Relaxed surfaces of VN3O10 (P21/c)

Miller indices refer to the conventional cell with roughly a = 10.1 Å, b = 13.1 Å, c = 5.6 Å, beta = 101.9°. A slab's termination, or an adsorbate's site, needn't be the most stable one. Unless it was free, the lattice is the bulk crystal's, which may come from another functional.

A (100) slab (24 N, 80 O and 8 V atoms), relaxed in r2SCAN+rVV10:
112
Lattice="5.5309 0 0 0 12.9681 0 0 0 31.855" pbc="T T F"
O 2.115 7.836 7.225
O 0.183 8.859 7.22
O 2.949 10.593 7.22
O 4.88 11.616 7.225
O 4.352 1.078 7.515
O 1.587 5.406 7.515
N 0.974 8.183 7.792
N 3.74 11.269 7.792
O 1.348 0.34 8.038
O 4.114 6.144 8.038
O 3.533 2.884 8.437
O 0.768 3.6 8.437
N 4.159 1.881 8.49
N 1.394 4.603 8.49
V 2.771 6.655 8.647
V 0.005 12.798 8.647
O 0.847 7.703 8.96
O 3.612 11.749 8.96
O 3.486 8.491 9.268
O 0.721 10.961 9.268
O 4.756 1.448 9.558
O 1.99 5.036 9.558
N 3.678 8.074 10.463
N 0.912 11.378 10.463
O 3.255 6.853 10.587
O 0.489 12.599 10.587
O 2.11 2.196 10.901
O 4.875 4.288 10.901
O 4.172 8.7 11.34
O 1.406 10.752 11.34
O 3.034 0.356 11.663
O 0.269 6.128 11.663
N 2.623 1.583 11.775
N 5.388 4.901 11.775
O 1.525 7.944 12.71
O 4.291 11.509 12.71
O 2.848 2.02 12.957
O 0.082 4.464 12.957
O 5.492 1.235 13.267
O 2.727 5.249 13.267
V 3.554 0.188 13.598
V 0.788 6.296 13.598
N 2.143 8.36 13.775
O 2.741 9.376 13.845
O 5.507 10.077 13.845
N 4.908 11.092 13.775
O 4.981 6.781 14.234
O 2.215 12.671 14.234
N 5.365 1.722 14.43
N 2.6 4.762 14.43
O 1.998 7.515 14.726
O 4.764 11.937 14.726
O 4.221 1.39 14.998
O 0.627 2.399 15.002
O 3.392 4.085 15.002
O 1.456 5.094 14.998
O 0.16 7.874 16.857
O 3.754 8.883 16.853
O 0.989 10.569 16.853
O 2.925 11.578 16.857
O 2.383 1.031 17.129
O 5.148 5.453 17.129
N 4.547 8.206 17.425
N 1.781 11.246 17.425
O 4.931 0.297 17.621
O 2.166 6.187 17.621
O 1.64 2.892 18.01
O 4.405 3.592 18.01
N 2.238 1.876 18.08
N 5.004 4.608 18.08
V 0.827 6.672 18.257
V 3.593 12.78 18.257
O 4.419 7.719 18.588
O 1.654 11.733 18.588
O 1.533 8.504 18.898
O 4.299 10.948 18.898
O 2.855 1.46 19.145
O 0.09 5.024 19.145
N 1.758 8.067 20.08
N 4.524 11.386 20.08
O 1.347 6.84 20.192
O 4.112 12.612 20.192
O 0.209 2.216 20.515
O 2.974 4.268 20.515
O 2.271 8.68 20.954
O 5.037 10.772 20.954
O 1.126 0.369 21.268
O 3.891 6.115 21.268
N 0.703 1.59 21.392
N 3.468 4.894 21.392
O 5.156 7.932 22.297
O 2.391 11.52 22.297
O 0.895 2.007 22.587
O 3.66 4.477 22.587
O 3.534 1.219 22.895
O 0.769 5.265 22.895
V 1.61 0.171 23.208
V 4.376 6.314 23.208
N 0.222 8.366 23.365
O 0.848 9.368 23.418
O 3.613 10.085 23.418
N 2.987 11.087 23.365
O 3.033 6.824 23.817
O 0.267 12.628 23.817
N 3.407 1.699 24.063
N 0.641 4.785 24.063
O 0.029 7.562 24.34
O 2.794 11.89 24.34
O 2.266 1.352 24.63
O 4.198 2.375 24.635
O 1.432 4.109 24.635
O 5.031 5.132 24.63

A (100) slab (24 N, 80 O and 8 V atoms), relaxed in r2SCAN+rVV10:
112
Lattice="5.5309 0 0 0 12.9681 0 0 0 34.2322" pbc="T T F"
O 1.991 2.579 7.512
O 4.757 3.905 7.512
O 2.888 0.642 8.024
O 0.123 5.842 8.024
N 2.513 1.853 8.288
N 5.278 4.631 8.288
O 1.479 7.724 8.813
O 4.244 11.729 8.813
O 2.785 2.144 9.507
O 0.02 4.34 9.507
O 5.44 1.314 9.693
O 2.675 5.17 9.693
O 2.827 9.212 9.697
O 0.061 10.241 9.697
N 2.147 8.248 9.796
N 4.913 11.204 9.796
V 3.486 0.257 9.915
V 0.721 6.227 9.915
O 4.938 6.801 10.529
O 2.173 12.652 10.529
N 5.308 1.702 10.893
N 2.542 4.782 10.893
O 1.966 7.571 10.866
O 4.732 11.881 10.866
O 4.171 1.307 11.429
O 1.405 5.177 11.429
O 0.557 2.346 11.516
O 3.323 4.138 11.516
O 0.198 7.844 13.207
O 3.799 8.868 13.162
O 1.033 10.585 13.162
O 2.964 11.608 13.207
O 2.383 1.044 13.534
O 5.149 5.44 13.534
N 4.582 8.199 13.756
N 1.817 11.253 13.756
O 4.944 0.325 14.034
O 2.178 6.159 14.034
O 1.62 2.884 14.438
O 4.386 3.6 14.438
N 2.228 1.873 14.496
N 4.993 4.611 14.496
V 0.835 6.665 14.644
V 3.6 12.787 14.644
O 4.442 7.741 14.929
O 1.676 11.712 14.929
O 1.555 8.503 15.256
O 4.32 10.949 15.256
O 2.845 1.447 15.557
O 0.08 5.037 15.557
N 1.754 8.088 16.45
N 4.519 11.365 16.45
O 1.327 6.868 16.581
O 4.092 12.584 16.581
O 0.165 2.228 16.911
O 2.93 4.256 16.911
O 2.258 8.712 17.321
O 5.024 10.74 17.321
O 1.096 0.384 17.651
O 3.862 6.1 17.651
N 0.67 1.603 17.782
N 3.435 4.881 17.782
O 5.109 7.931 18.676
O 2.344 11.521 18.676
O 0.869 2.019 18.976
O 3.634 4.465 18.976
O 3.512 1.256 19.303
O 0.747 5.228 19.303
V 1.588 0.181 19.588
V 4.354 6.303 19.588
N 0.196 8.357 19.736
N 2.961 11.095 19.736
O 0.803 9.368 19.794
O 3.569 10.084 19.794
O 3.011 6.809 20.199
O 0.245 12.643 20.199
N 3.372 1.715 20.476
N 0.607 4.769 20.476
O 0.04 7.528 20.698
O 2.805 11.925 20.698
O 2.225 1.36 21.025
O 4.99 5.124 21.025
O 4.155 2.384 21.071
O 1.39 4.1 21.071
O 1.866 8.83 22.716
O 4.631 10.622 22.716
O 3.783 7.791 22.803
O 1.018 11.661 22.803
N 2.647 8.186 23.34
N 5.412 11.267 23.34
O 0.457 1.087 23.367
O 3.223 5.397 23.367
O 3.016 0.317 23.703
O 0.25 6.168 23.703
V 4.468 6.741 24.317
V 1.703 12.711 24.317
N 0.276 1.764 24.436
N 3.042 4.72 24.436
O 5.127 2.727 24.535
O 2.362 3.757 24.535
O 2.514 7.798 24.539
O 5.279 11.654 24.539
O 5.169 8.629 24.725
O 2.404 10.824 24.725
O 0.945 1.24 25.42
O 3.71 5.245 25.42
N 5.442 8.338 25.944
N 2.676 11.115 25.944
O 5.066 7.126 26.209
O 2.301 12.326 26.209
O 0.432 9.064 26.72
O 3.197 10.389 26.72

A (210) slab (36 N, 120 O and 12 V atoms), relaxed in r2SCAN+rVV10 with the first 96 atoms held:
168
Lattice="5.5309 0 0 -1.9577 27.648 0 0 0 31.2463" pbc="T T F"
O 0.197 6.946 11.772
O 2.81 17.425 12.014
O 3.187 24.333 12.002
O 0.777 14.725 12.09
O 0.201 25.201 12.225
O 4.079 4.462 12.413
N 0.186 13.741 12.368
O 1.519 0.164 12.625
V -1.143 25.869 12.65
O 2.451 26.964 12.599
N 4.492 3.275 12.739
N 0.697 6.678 12.812
O 3.67 9.788 12.926
V 4.374 11.731 12.902
O 0.78 10.636 12.953
O 1.11 5.491 13.138
N 3.045 23.86 13.183
O 3.03 12.399 13.326
O 0.044 13.268 13.549
O 0.421 20.176 13.538
O 2.454 22.875 13.461
O -0.311 22.231 13.699
O 4.992 3.006 13.779
O 0.905 7.499 13.771
N 1.726 0.163 13.888
O 3.655 24.618 14.044
O 0.957 17.814 14.133
N 0.279 21.303 14.127
N 0.653 10.579 14.212
O 3.545 6.872 14.343
O 2.966 19.66 14.271
O -0.644 26.697 14.412
O 2.226 1.043 14.504
O -0.98 16.868 14.48
O -0.491 11.086 14.631
O 2.341 4.149 14.769
N -0.187 17.701 14.781
V 1.608 6.007 15.015
O 1.445 10.141 14.982
V 1.623 19.428 15.028
O 1.786 15.294 15.061
N 3.418 7.734 15.262
O 0.89 21.286 15.275
O 3.722 14.35 15.413
O 1.005 24.392 15.539
O 4.211 8.568 15.563
O 1.918 26.386 15.631
O -0.314 18.563 15.701
O 0.265 5.775 15.773
N 2.578 14.856 15.832
N 2.952 4.133 15.916
O 2.274 7.621 15.91
O 5.107 0.818 15.999
N 1.505 25.272 16.155
O 3.542 3.204 16.344
O 2.326 17.936 16.272
O 3.77 22.429 16.264
O 2.81 5.26 16.506
O 3.187 12.167 16.495
O 0.777 2.56 16.582
O 0.201 13.036 16.717
N 0.186 1.576 16.86
O 2.121 19.944 16.905
V 4.388 13.704 17.142
O 2.451 14.799 17.091
O -0.439 15.647 17.117
N 2.534 18.757 17.231
N -1.261 22.161 17.304
O 1.712 25.271 17.418
O -1.178 26.119 17.445
V 2.416 27.214 17.394
O -0.848 20.973 17.63
N 3.045 11.694 17.675
O 3.03 0.234 17.819
O 0.044 1.102 18.041
O 0.421 8.01 18.03
O 2.454 10.71 17.954
O -0.311 10.066 18.191
O 3.034 18.489 18.271
O -1.053 22.982 18.263
N -0.231 15.646 18.38
O 3.655 12.452 18.536
O 0.957 5.649 18.626
N 0.279 9.137 18.62
N -1.305 26.062 18.704
O 2.966 7.495 18.763
O 1.588 22.355 18.835
O -0.644 14.532 18.904
O 4.551 4.702 18.972
O 0.269 16.526 18.996
O 3.082 26.568 19.123
N -0.187 5.536 19.273
O 0.383 19.632 19.261
V 1.623 7.263 19.52
V -0.349 21.489 19.507
O -0.512 25.624 19.474
O 0.174 19.218 7.322
N 0.657 18.919 8.358
O 1.002 17.711 8.687
O 2.39 4.743 9.048
O 1.641 6.791 9.248
O 0.921 19.728 9.319
O 2.899 2.367 9.625
N 2.253 5.865 9.652
O 4.926 4.178 9.769
O 3.545 19.06 9.869
O 0.959 1.431 9.991
O 2.323 16.383 10.237
N 1.762 2.255 10.285
V 3.584 3.963 10.533
V 1.588 18.223 10.543
O 1.78 27.45 10.571
N 3.409 19.961 10.749
O 2.89 5.839 10.787
O -1.811 26.508 10.92
O -1.351 20.836 10.987
O 2.983 8.893 11.05
O 3.862 10.904 11.138
O 1.653 3.114 11.213
O 0.265 18 11.337
N 2.576 27.017 11.338
N 2.955 16.331 11.37
O 2.281 19.847 11.423
O -0.418 12.979 11.507
N 3.466 9.783 11.662
O 3.571 15.392 11.741
O 4.285 2.456 11.777
O 1.843 3.086 19.527
O 0.882 9.117 19.771
N 1.465 23.209 19.764
O 3.771 2.146 19.927
O 1.023 12.322 19.898
O 1.927 14.311 20.097
O 2.263 24.034 20.071
O -0.316 6.4 20.191
N 2.639 2.695 20.319
O 3.841 21.256 20.27
N 1.004 19.616 20.401
O 0.321 23.094 20.413
N 1.508 13.173 20.562
O 3.204 16.328 20.572
O 2.316 5.755 20.739
O 1.625 18.697 20.81
O 0.842 20.729 21.009
O 3.231 0.082 21.236
O -1.105 18.024 21.236
O 0.265 0.929 21.273
O 2.15 7.758 21.401
O 5.161 3.584 21.469
N 3.799 17.049 21.471
O 2.526 2.734 21.581
V 4.481 1.655 21.692
N 2.544 6.559 21.71
O 1.695 13.116 21.826
O 4.332 13.949 21.905
V 2.411 15.045 21.903
O 1.073 15.717 22.343
N 1.112 27.418 22.469
O 3.602 16.56 22.636
N -0.105 3.707 22.717
O 3.043 6.262 22.741
O 0.433 26.543 22.876
O 3.764 0.574 23.223
O 0.386 4.659 23.22
N 4.184 13.775 23.153
O 5.078 2.634 23.355
O 3.053 14.29 23.603
O -0.587 13.225 23.88

A (120) slab (24 N, 80 O and 8 V atoms), relaxed in r2SCAN+rVV10:
112
Lattice="5.5309 0 0 1.6155 23.1313 0 0 0 28.2364" pbc="T T F"
O 1.779 11.511 7.33
O 1.73 21.776 7.441
N 2.348 10.944 8.197
O 2.438 9.673 8.325
O 3.615 21.033 8.266
N 2.486 21.714 8.355
O 4.978 22.979 9.114
O 4.967 9.543 9.24
O 2.984 11.535 9.168
O 5.81 12.855 9.405
O 2.334 22.255 9.492
V 3.632 9.814 9.998
O 2.934 7.983 10.114
O 5.577 20.513 10.118
V 4.249 21.331 10.106
N 3.557 0.494 10.201
O 4.041 1.572 10.282
O 3.035 19.677 10.315
N 6.293 13.291 10.394
O 2.524 4.024 10.593
N 1.8 8.255 10.731
O 6.458 14.534 10.656
O 1.002 7.404 10.954
O 1.688 9.485 11.022
O 4.126 16.59 11.233
O 4.76 22.932 11.218
O 1.35 2.293 11.272
O 4.16 11.262 11.291
O 1.203 12.562 11.373
O 3.58 14.478 11.44
N 2 3.41 11.453
N 3.397 15.723 11.592
N 2.814 19.925 11.55
O 4.311 9.231 11.862
O 3.425 21.013 11.909
N 4.545 10.437 12.219
O 2.266 15.995 12.22
O 0.237 0.395 12.343
O 2.152 19.264 12.273
O 3.706 6.438 12.475
V 1.678 14.138 12.529
O 1.978 3.727 12.696
O 4.942 18.949 13.08
V 0.775 2.138 13.197
O 4.969 2.938 13.2
O 5.044 10.77 13.24
O 5.648 5.882 13.303
N 4.513 6.555 13.339
O 5.878 14.355 13.314
O 2.52 12.543 13.407
O 6.516 21.901 13.539
N 7.015 22.973 13.459
O 1.5 7.969 13.794
O 2.731 1.3 13.87
N 5.619 18.483 13.928
O 2.914 14.488 14.141
O 5.848 17.234 14.096
N 3.143 13.239 14.308
O 0.116 0.622 14.443
O 4.415 7.29 14.367
O 2.246 9.821 14.698
N 1.747 8.749 14.778
O 6.242 19.179 14.829
N 2.633 2.035 14.897
O 1.499 2.709 14.933
O 2.884 17.367 14.923
O 2.177 5.653 15.037
V 0.841 6.453 15.04
O 3.717 20.952 14.997
O 3.82 12.773 15.156
O 5.169 4.863 15.541
V 1.553 17.584 15.707
O 3.441 2.153 15.762
O 1.379 8.196 15.893
O 1.079 12.458 15.963
O 6.496 15.727 16.017
N 4.217 21.284 16.018
O 5.337 10.709 16.328
O 4.451 22.491 16.375
N 5.365 15.999 16.644
N 5.948 11.797 16.686
N 5.146 5.181 16.784
O 5.182 17.244 16.796
O 2.028 19.16 16.864
O 4.602 20.46 16.945
O 5.796 6.297 16.964
O 4.002 8.79 17.019
O 4.636 15.132 17.003
O 7.074 22.237 17.215
O 0.614 1.187 17.282
N 5.346 0.336 17.506
O 4.623 4.566 17.643
O 2.304 17.188 17.581
N 2.469 18.431 17.843
O 5.727 12.045 17.921
O 3.106 7.019 17.955
N 3.589 8.097 18.036
O 4.212 0.608 18.122
V 4.513 10.391 18.13
O 3.184 11.209 18.119
V 5.13 21.908 18.239
O 0.897 9.467 18.744
O 2.952 18.867 18.832
O 3.795 22.179 18.997
O 3.784 8.743 19.122
O 5.778 20.187 19.068
N 0.745 10.008 19.882
O 6.324 22.049 19.912
O 5.147 10.689 19.97
N 6.414 20.778 20.039
O 1.501 9.946 20.796
O 1.452 20.211 20.906

A (010) slab (12 N, 40 O and 4 V atoms), relaxed in r2SCAN+rVV10:
56
Lattice="5.5309 0 0 -1.9577 9.5771 0 0 0 26.8416" pbc="T T F"
O 3.679 2.082 7.219
O 0.614 8.484 7.62
O 2.204 4.414 8.119
O 2.878 6.498 8.191
N 4.24 2.158 8.255
N -0.159 7.981 8.369
O -0.645 3.21 8.668
N 2.681 5.337 8.688
O -1.297 8.578 8.679
O -0.02 6.866 8.956
O 4.309 1.23 9.138
O 1.328 1.68 9.935
O 3.083 5.301 9.922
V 3.577 7.249 9.978
V -0.013 2.343 10.374
O 2.235 7.904 10.427
O 0.492 4.28 10.554
O -0.747 8.445 11.137
O 3.575 2.699 11.404
O 4.82 0.95 11.566
O -1.221 6.454 11.67
N 0.882 4.174 11.788
N 3.686 1.537 11.898
N -0.603 7.539 12.031
O 0.668 2.989 12.22
O 1.367 5.057 12.412
O 2.888 0.981 12.581
O -0.005 7.659 13.042
O 2.76 7.659 13.799
O 0.122 0.981 14.26
O 4.133 5.057 14.43
O 3.433 2.989 14.622
N 2.162 7.539 14.81
N 0.92 1.537 14.944
N 3.647 4.174 15.053
O 1.545 6.454 15.171
O 2.054 0.95 15.276
O 0.809 2.699 15.437
O 2.018 8.445 15.705
O 3.258 4.28 16.288
O -0.531 7.904 16.415
V 2.753 2.343 16.467
O 4.093 1.68 16.907
O 0.318 5.301 16.919
V 0.811 7.249 16.864
O 1.544 1.23 17.703
O 2.746 6.866 17.886
O 2.121 3.21 18.174
N -0.084 5.337 18.153
O 1.469 8.578 18.163
N 2.607 7.981 18.472
N 1.474 2.158 18.587
O -0.562 4.414 18.723
O 0.112 6.498 18.651
O 3.38 8.484 19.222
O 0.913 2.082 19.622

A (110) slab (24 N, 80 O and 8 V atoms), relaxed in r2SCAN+rVV10:
112
Lattice="5.5309 0 0 -1.9577 16.1212 0 0 0 30.106" pbc="T T F"
O 1.549 9.214 7.252
O 2.355 7.202 7.574
O 2.774 1.174 7.667
O -0.547 15.574 7.768
N 2.193 8.439 7.869
O 3.676 13.546 8.181
N 2.105 0.425 8.288
O -0.626 6.875 8.388
O 2.905 5.069 8.767
O 2.802 11.643 8.84
O 2.845 8.723 8.959
N 3.315 12.683 9.078
V 3.573 6.865 9.2
O 0.985 4.239 9.399
N 1.773 5.128 9.441
V -1.253 14.922 9.53
O 1.956 0.433 9.561
O 0.163 10.205 9.689
O 2.961 15.727 9.746
O 0.699 13.903 9.915
O 1.648 6.211 10.09
O 3.593 13.12 10.25
O 3.694 2.904 10.504
O 4.286 5.758 10.795
N 0.668 10.195 10.762
O 4.097 7.864 10.866
O 0.109 2.118 11.108
N 0.587 14.267 11.124
N 4.493 2.719 11.364
O 1.103 9.124 11.352
O -0.543 14.899 11.362
N 4.506 6.805 11.497
O 0.858 11.22 11.503
O 1.384 14.094 11.989
O 3.515 10.778 12.227
O 1.484 3.855 12.356
O 4.372 3.037 12.585
O -0.521 6.822 12.569
O 2.117 1.235 12.726
O 5.098 0.354 12.793
V 0.78 2.007 12.95
N 3.371 11.83 12.917
O -1.372 12.714 13.029
V 1.578 10.075 13.061
O 2.365 8.235 13.251
N 1.722 4.212 13.562
O 2.214 11.867 13.551
O 0.234 9.999 13.849
O 2.242 5.225 13.89
N 4.964 0.253 14.061
O 1.315 3.3 14.391
N 2.968 8.504 14.371
O 2.415 15.519 14.623
O 0.051 1.228 14.656
O 2.778 9.727 14.69
O 3.591 7.72 14.998
O -0.359 15.038 15.108
O -0.393 5.408 15.45
O 0.453 13.031 15.416
O 0.816 7.239 15.483
O 3.873 3.337 15.715
N 0.263 14.254 15.735
N 0.225 6.384 16.045
O 2.947 1.412 16.216
O 2.997 12.759 16.257
N 3.467 2.425 16.544
O 1.017 10.891 16.555
O 0.866 14.523 16.855
V 1.653 12.682 17.045
O -0.928 10.044 17.077
V 4.408 4.63 17.156
N -0.14 10.928 17.189
O 0.09 6.283 17.313
O 3.072 5.402 17.38
O 0.817 3.6 17.521
O -1.779 15.936 17.537
O 3.705 2.782 17.75
O -0.284 11.98 17.879
O 1.847 8.664 18.116
O 2.373 11.537 18.603
N -1.275 15.952 18.609
N 0.696 3.918 18.742
O 3.774 7.859 18.744
O 2.128 13.634 18.754
O -0.451 4.518 18.998
N 2.644 8.491 18.982
O -0.866 14.893 19.24
O 0.903 0.878 19.311
N 2.564 12.563 19.344
O 1.495 3.733 19.602
O -0.362 9.638 19.856
O 3.54 0.426 20.016
O 2.532 8.855 20.191
O 0.27 7.031 20.36
O 3.068 12.553 20.417
O 3.232 6.203 20.545
V 4.484 7.836 20.576
N 3.416 1.508 20.664
O 4.204 2.398 20.707
V -0.342 15.893 20.906
N -0.084 10.075 21.028
O 0.386 14.035 21.147
O 2.284 1.568 21.339
O 0.429 11.115 21.266
O -1.674 15.883 21.718
N 3.084 6.212 21.818
O -0.445 9.212 21.925
N 1.038 14.319 22.237
O 3.778 7.184 22.338
O 2.415 5.463 22.439
O 0.876 15.556 22.532
O 1.682 13.544 22.854

A (10-1) slab (36 N, 120 O and 12 V atoms), relaxed in r2SCAN+rVV10:
168
Lattice="10.222 0 0 0 12.9681 0 0 0 31.4483" pbc="T T F"
O 8.48 0.127 7.182
O 2.687 9.165 7.562
O 2.851 5.086 7.878
O 0.982 3.951 8.005
N 2.867 8.232 8.263
O 7.374 10.898 8.305
O 5.187 10.754 8.357
N 1.801 4.684 8.458
N 6.193 11.366 8.478
O 4.035 7.753 8.567
V 8.252 12.731 8.677
O 1.948 7.536 8.829
O 6.249 12.622 8.805
O 9.762 11.497 8.957
O 9.717 0.999 9.431
O 7.665 1.508 9.49
O 5.288 5.917 9.536
O 1.677 5.176 9.677
V 3.31 6.268 9.707
N 8.872 1.901 9.771
O 9.134 6.091 9.852
N 5.227 4.735 10.068
N 9.538 11.217 10.227
O 9.134 2.942 10.264
O 6.171 4.056 10.296
O 4.01 4.418 10.307
O 3.692 1.222 10.399
O 3.245 10.058 10.427
O 1.886 2.449 10.584
O 8.487 11.765 10.672
O 8.183 8.406 10.81
O 0.063 10.523 10.839
N 2.706 1.709 11.023
O 6.006 8.607 10.965
N 3.534 11.049 11.003
O 3.218 6.882 11.139
N 7.01 7.992 11.11
O 4.75 11.467 11.185
V 9.042 6.584 11.326
O 0.376 7.778 11.419
O 2.704 11.865 11.54
O 7.062 6.79 11.596
O 6.18 0.326 11.934
O 0.297 5.379 12.086
V 4.205 0.114 12.257
O 2.647 1.302 12.279
O 8.467 4.933 12.326
N 6.232 1.536 12.403
O 10.143 0.292 12.485
O 7.233 2.158 12.526
N 9.681 4.522 12.537
O 5.06 1.943 12.713
N 0.235 8.162 12.675
O 4.73 5.214 13.043
O 9.959 3.501 13.06
O 2.881 4.035 13.082
O 4.181 9.363 13.113
O 9.402 7.704 13.207
O 1.046 8.855 13.2
O 6.952 10.779 13.517
O 9.136 10.947 13.519
N 3.688 4.742 13.591
N 4.461 8.362 13.673
N 7.95 11.391 13.7
O 4.162 12.549 13.723
O 5.676 7.955 13.888
V 9.988 12.776 13.959
O 1.31 11.569 14.102
O 7.986 12.622 14.111
O 3.626 7.524 14.163
O 1.243 1.018 14.721
O 7.097 6.129 14.688
O 3.557 5.13 14.846
V 5.11 6.327 14.926
O 9.41 1.452 14.963
N 7.135 4.914 15.147
O 0.792 6.121 15.054
N 0.402 1.864 15.182
O 8.131 4.291 15.297
O 5.953 4.501 15.41
N 1.156 11.229 15.368
O 3.845 2.426 15.53
O 5.693 1.248 15.567
O 0.674 2.88 15.72
O 5.126 10.089 15.728
O 1.955 10.542 15.919
O 0.107 11.72 15.881
O 10.069 8.467 16.038
N 4.645 1.739 16.08
O 7.891 8.678 16.151
N 8.887 8.054 16.301
N 5.398 11.104 16.267
O 5.008 6.847 16.394
V 0.69 6.641 16.522
O 6.612 11.516 16.485
O 2.243 7.838 16.603
O 4.557 11.951 16.727
O 8.925 6.839 16.76
O 8.036 0.346 17.337
O 4.49 1.399 17.346
O 2.174 5.444 17.285
V 6.034 0.192 17.489
O 0.124 5.013 17.56
O 1.638 0.419 17.726
N 8.072 1.577 17.748
N 1.339 4.606 17.775
O 6.886 2.021 17.929
O 9.07 2.189 17.931
N 2.112 8.226 17.857
O 4.754 4.114 18.249
O 6.62 5.264 18.241
O 1.619 3.605 18.335
O 1.07 7.754 18.405
O 2.92 8.933 18.367
O 6.063 9.467 18.388
O 0.74 11.025 18.735
N 5.565 4.806 18.773
N 6.341 8.446 18.912
O 8.789 10.81 18.923
N 9.79 11.432 19.045
O 5.879 12.676 18.964
O 7.555 8.035 19.122
O 3.153 11.666 19.169
V 1.595 12.854 19.191
O 5.503 7.589 19.363
O 9.842 12.643 19.514
O 3.096 1.103 19.908
O 8.961 6.178 19.853
O 5.424 5.191 20.03
V 6.98 6.385 20.123
O 1.05 1.502 20.263
N 9.012 4.976 20.338
O 2.582 6.086 20.31
N 2.266 1.919 20.445
N 3.094 11.26 20.425
O 10.016 4.361 20.483
O 5.738 2.445 20.61
O 7.839 4.562 20.638
O 7.535 1.203 20.776
O 3.914 10.519 20.865
O 2.555 2.91 21.021
O 2.108 11.746 21.049
O 1.79 8.55 21.141
N 6.484 1.751 21.222
O 9.851 8.912 21.153
O 6.888 10.026 21.184
N 0.573 8.234 21.38
O 6.888 6.877 21.596
V 2.49 6.7 21.741
N 7.15 11.067 21.677
O 4.123 7.793 21.771
O 0.512 7.051 21.912
O 8.358 11.46 21.958
O 6.305 11.969 22.017
O 6.26 1.471 22.492
O 9.773 0.347 22.644
O 3.853 5.432 22.619
V 7.77 0.237 22.772
O 1.765 5.215 22.881
N 9.829 1.602 22.971
N 3.999 8.284 22.991
O 8.648 2.07 23.144
O 0.613 2.214 23.091
N 2.933 4.736 23.185
O 4.818 9.017 23.444
O 2.949 7.883 23.57
O 3.113 3.803 23.886
O 7.542 12.841 24.267

A (111) slab (36 N, 120 O and 12 V atoms), relaxed in r2SCAN+rVV10:
168
Lattice="12.1573 0 0 3.4068 13.6805 0 0 0 31.2719" pbc="T T F"
O 12.107 3.668 7.348
O 2.868 9.672 8.187
N 12.241 4.057 8.461
O 10.804 1.394 8.87
O 5.617 10.147 8.854
O 13.768 11.323 8.89
O 1.178 4.351 9.03
N 14.68 10.43 9.023
O 11.197 4.239 9.256
N 10.84 0.4 9.519
O 11.898 6.624 9.697
N 6.028 10.426 9.927
O 15.287 13.444 9.859
O 13.217 8.334 10.044
O 13.137 13.512 9.959
O 3.015 10.478 10.225
N 12.873 7.224 10.267
O 3.973 7.598 10.323
O 5.765 11.535 10.546
O 6.795 9.687 10.645
V 12.175 4.909 10.816
O 4.082 5.449 10.754
V 13.966 11.965 10.836
N 4.383 6.693 10.966
O 12.262 2.865 11.117
O 13.436 6.446 11.138
O 12.694 11.231 11.365
O 9.368 2.295 11.479
O 4.266 3.127 11.521
O 6.644 4.587 11.499
O 8.311 11.703 11.639
O 10.981 5.189 11.78
N 1.048 2.972 11.973
O 5.184 6.794 11.962
O 1.424 4.209 12.08
V 6.95 11.12 12.116
V 5.271 4.739 12.212
O 3.111 11.667 12.343
O 14.05 13.397 12.331
O 11.582 8.254 12.442
O 4.433 1.192 12.543
N 4.671 2.348 12.479
O 1.522 2.078 12.592
N 9.329 2.617 12.621
O 5.899 12.751 12.654
O 11.106 13.651 12.934
O 2.267 8.772 12.961
O 7.578 9.502 13.049
N 14.918 12.733 12.995
O 5.443 9.781 13.083
O 10.429 10.002 13.069
O 8.174 2.758 13.248
O 5.363 3.015 13.326
N 11.27 9.057 13.252
O 10.319 2.875 13.367
N 6.412 9.085 13.505
N 11.06 12.706 13.654
O 8.711 5.139 13.8
O 3.752 5.267 13.772
N 6.36 12.771 13.868
O 5.893 5.367 13.964
N 2.645 9.053 14.048
O 7.122 11.761 14.066
O 12.047 12.039 14.084
O 9.904 12.235 14.082
O 15.349 13.034 14.058
O 6.345 8.154 14.243
O 12.711 6.119 14.355
O 9.856 6.914 14.367
N 9.548 5.783 14.521
O 11.734 9.093 14.463
N 4.721 5.501 14.554
O 14.482 10.146 14.672
O 6.11 13.61 14.662
O 3.42 8.339 14.774
O 12.773 3.984 14.86
V 8.866 3.441 14.951
N 13.101 5.229 15.033
V 10.582 10.649 15.019
O 8.948 1.396 15.245
O 3.151 3.071 15.542
O 10.014 5.016 15.461
O 9.248 9.986 15.478
O 6.04 0.94 15.57
O 7.536 3.671 15.73
O 4.648 5.802 15.702
O 0.673 1.726 15.811
O 4.846 10.437 15.794
O 1.739 5.346 16.027
N 9.744 1.513 16.239
V 1.821 3.301 16.321
V 3.512 9.774 16.253
O 10.071 2.759 16.412
O 10.674 12.084 16.498
O 7.984 6.812 16.61
O 11.769 10.277 16.6
N 5.966 1.242 16.718
N 1.139 0.959 16.751
O 14.517 11.33 16.809
O 10.134 0.623 16.917
O 4.238 13.509 16.905
O 7.749 12.269 17.029
O 10.903 7.389 17.214
O 4.19 8.188 17.19
O 14.204 8.384 17.188
O 6.972 8.662 17.206
N 11.449 11.37 17.223
O 4.794 1.375 17.308
N 7.734 7.652 17.404
O 6.935 1.476 17.5
O 1.976 1.603 17.472
N 3.034 7.716 17.617
N 7.682 11.337 17.766
O 5.324 3.728 17.946
O 12.525 3.867 17.905
O 2.513 3.984 18.024
N 14.982 11.366 18.02
O 3.665 10.421 18.203
O 8.651 10.642 18.189
O 6.516 10.92 18.223
O 2.988 6.772 18.338
N 11.333 7.689 18.277
O 11.827 11.651 18.311
O 8.195 7.671 18.618
N 1.359 4.125 18.65
O 9.165 4.665 18.68
O 6.254 5.551 18.729
N 6.017 4.394 18.793
O 14.669 12.169 18.83
O 12.201 7.026 18.941
O 10.983 8.755 18.929
V 5.416 2.004 19.06
O 9.264 2.533 19.191
V 7.144 9.302 19.156
N 9.639 3.771 19.299
O 8.91 13.629 19.31
O 11.864 1.553 19.491
O 5.783 8.72 19.633
O 4.043 2.155 19.773
O 6.421 3.615 19.751
O 1.319 4.447 19.793
O 13.557 9.192 19.907
O 9.408 0.296 20.134
O 10.582 3.878 20.155
N 6.304 0.049 20.306
V 12.285 8.458 20.436
O 6.605 1.293 20.518
V 10.669 1.833 20.456
O 7.299 10.735 20.627
O 8.329 8.888 20.726
O 10.121 12.824 20.949
O 11.079 9.945 21.046
N 13.378 13.199 21.005
O 13.034 12.089 21.228
O 13.114 6.911 21.312
N 8.066 9.997 21.345
O 10.964 6.979 21.413
O 10.947 0.118 21.575
N 12.005 6.343 21.753
O 11.647 2.503 22.016
O 9.51 2.392 22.242
N 11.571 9.993 22.249
O 12.04 5.348 22.402
O 12.484 9.1 22.382
O 8.477 10.276 22.418
N 10.604 2.686 22.811
O 11.226 10.75 23.085
O 10.737 3.074 23.923
